Relaxed point defects in SAs2Sr4 (I-42d)

Each is one defect in a periodic cell, named by the atoms that it adds and removes. Nearby atoms may have rearranged, and its site needn't be the most stable one. Unless it was free, the lattice is the bulk crystal's, which may come from another functional.

One S vacancy (As20S9Sr40), relaxed in r2SCAN+rVV10:
69
Lattice="-9.3026 -9.3026 0 0 9.3026 9.3278 -13.9538 -4.6513 -13.9916" pbc="T T T"
As -17.373 -6.976 -12.825
Sr -14.604 -6.383 -11.069
Sr -13.302 -2.918 -11.067
Sr -19.244 -12.243 -9.877
Sr -17.965 -6.36 -9.884
S -18.604 -9.301 -9.328
Sr -21.544 -8.663 -8.771
As -15.176 -6.981 -8.144
As -12.73 -2.325 -8.14
Sr -12.234 -5.298 -7.546
Sr -15.67 -4.01 -7.549
S -18.599 -4.654 -6.996
S -9.298 -4.648 -6.995
Sr -17.958 -7.592 -6.446
Sr -9.945 -1.716 -6.44
As -16.279 -1.219 -5.824
As -6.977 -1.221 -5.83
As -11.63 1.233 -5.832
Sr -14.595 -7.591 -5.21
Sr -13.311 -1.726 -5.206
Sr -14.605 1.675 -5.219
S -13.951 -4.654 -4.65
Sr -20.279 -5.298 -4.11
Sr -11.009 -5.289 -4.108
Sr -16.878 -4.008 -4.108
Sr -7.581 -4.008 -4.114
As -17.39 -6.973 -3.5
As -19.832 -2.325 -3.492
As -10.523 -2.32 -3.497
Sr -11.036 -8.652 -2.922
Sr -16.897 -0.646 -2.878
Sr -7.598 -0.641 -2.891
Sr -11.031 0.65 -2.89
S -13.959 -0.009 -2.325
S -4.664 0.004 -2.337
Sr -14.6 -6.361 -1.781
Sr -13.312 -2.94 -1.775
As -11.626 -5.882 -1.169
As -16.279 -3.435 -1.164
As -6.978 -3.433 -1.167
As -11.627 3.434 -1.163
Sr -8.651 -6.326 -0.554
Sr -9.946 -2.924 -0.556
Sr -8.661 2.934 -0.554
S -9.303 0.001 -0.011
Sr -6.378 -0.641 0.541
Sr -12.236 0.639 0.547
Sr -15.669 -0.645 0.557
Sr -2.976 0.651 0.555
As -12.732 -2.33 1.164
As -5.866 2.323 1.162
Sr -12.221 -5.296 1.775
Sr -6.362 -4.002 1.781
Sr -6.362 5.29 1.778
S -9.295 -4.646 2.334
Sr -9.946 -1.717 2.886
Sr -8.659 1.719 2.883
As -6.975 -1.22 3.477
As -11.629 1.222 3.481
As -2.327 1.22 3.502
Sr -13.312 -1.721 4.105
Sr -5.293 1.725 4.108
S -4.651 4.654 4.664
Sr -1.724 4.009 5.222
As -10.524 -2.327 5.827
As -8.083 2.33 5.826
Sr -7.569 -0.648 6.405
Sr -5.295 2.927 7.554
Sr -4.008 6.376 7.551
